Crystal record: Na4Mg2SeS3 (Fmm2)

Na4Mg2SeS3 was built from Na2MgSe2 (P-4m2; itself a randomly generated crystal) by replacing 75% of the Se by S in an ordered pattern.

Method
VASP relaxed the cell in PBEsol, with PBE PAW potentials (Na_pv, Mg, S, Se), a 370 eV cutoff, Gaussian smearing of 0.02 eV. That geometry also served for the hybrid PBE0 (VASP). A copy was also relaxed with the machine-learned potential MACE-MPA-0.

Computing times, on virtual CPUs of a shared Intel Xeon server
Method | k-points | One run
PBEsol (VASP) | 4×4×4 | 72 s on 1 CPU
PBE0 (VASP) | 2×2×2 | 2.9 min on 1 CPU
MACE-MPA-0 | n/a | under 1 s on 1 CPU
One run is the wall time to compute the 10-atom cell from scratch, at fixed geometry with those k-points, plus any analysis of its bands, orbitals and charges, which differs between methods.

The formation energy's elemental references include the S8 molecule.

Structure
data_Na4Mg2SeS3
_symmetry_space_group_name_H-M 'Fmm2'
_symmetry_Int_Tables_number 42
_cell_length_a 8.845
_cell_length_b 8.87
_cell_length_c 12.896
_cell_angle_alpha 90
_cell_angle_beta 90
_cell_angle_gamma 90
loop_
_atom_site_label
_atom_site_fract_x
_atom_site_fract_y
_atom_site_fract_z
Na1 0 0.2369 0.2518
Na2 0 0.2499 0.4989
Mg1 0.2546 0 0.4971
S1 0.25 0.25 0.3944
Se1 0 0 0.6139
S2 0 0 0.1016

Stability
At 0 K, PBEsol finds no imaginary vibration at the zone centre.

Properties
Band gap (eV): PBEsol gives 2.56, PBE0 gives 4.39
Formation energy (eV/atom): PBEsol gives −1.095, MACE-MPA-0 gives −1.125
Volume per atom (Å³): PBEsol gives 25.30, MACE-MPA-0 gives 26.49
Mean static permittivity: PBEsol gives 6.8
Bulk modulus (GPa): PBEsol gives 27, MACE-MPA-0 gives 28
Harmonic-mean electron mass (m_e): PBEsol gives 0.281
Mean electronic permittivity: PBEsol gives 3.61
Shear modulus (GPa): PBEsol gives 12, MACE-MPA-0 gives 14

In PBEsol the gap is direct in this ordered cell; the valence edge is mainly S p and Se p; the conduction edge is mainly S s and Mg s.